Relaxed structures from a DFT study of gaseous As(OH)3; name: trihydroxyarsine

They can include metastable forms and fragments. An ion may have rearranged or come apart. Learned potentials proposed many of the starting structures.

The neutral form of As(OH)3 (1 As, 3 H and 3 O atoms, singlet), relaxed in ωB97X-D3(BJ):
7
pbc="F F F"
As -0.763 -0.46 -0.401
O -0.347 -1.105 1.193
H 0.233 -0.51 1.682
O 0.885 -0.07 -0.989
H 1.328 -0.836 -1.367
O -1.072 1.233 -0.001
H -0.264 1.749 -0.117

The cation of As(OH)3 (1 As, 3 H and 3 O atoms, charge +1, doublet), relaxed in ωB97X-D3(BJ):
7
pbc="F F F"
As -0.386 -0.183 -0.235
O 0.026 -1.068 1.166
H -0.636 -1.101 1.878
O 1.024 -0.156 -1.199
H 1.374 -1.015 -1.491
O -0.629 1.426 0.285
H -0.773 2.096 -0.404

The anion of As(OH)3 (1 As, 3 H and 3 O atoms, charge -1, doublet), relaxed in ωB97X-D3(BJ):
7
pbc="F F F"
As -1.904 -0.268 0.623
O -0.514 -1.216 0.795
H 0.822 -0.551 0.214
O 1.563 -0.05 -0.26
H 1.525 -0.395 -1.155
O -1.226 1.3 -0.071
H -0.267 1.18 -0.148
